Relaxed structures: GeH on arsenene

In the stack, the two sheets are strained by up to about 3% to share a cell.

The stack (As8Ge6H6), relaxed in r2SCAN+rVV10:
20
Lattice="7.0282 0 0 -3.5141 6.0866 0 0 0 21.96" pbc="T T F"
As 3.511 0.001 6.995
As 1.759 3.045 6.994
As 5.271 3.042 6.995
As 3.514 6.085 6.994
As 0.004 2.028 8.38
As 3.515 2.029 8.387
As -1.758 5.07 8.385
As 1.753 5.075 8.383
H 2.653 0.171 11.148
H 2.654 4.226 11.149
H -0.864 2.199 11.151
Ge 2.654 0.171 12.689
Ge -0.863 2.199 12.691
Ge 2.655 4.227 12.69
Ge 0.31 0.17 13.414
Ge 3.825 2.199 13.416
Ge 0.31 4.228 13.414
H 0.31 0.17 14.956
H 3.823 2.199 14.957
H 0.31 4.228 14.956
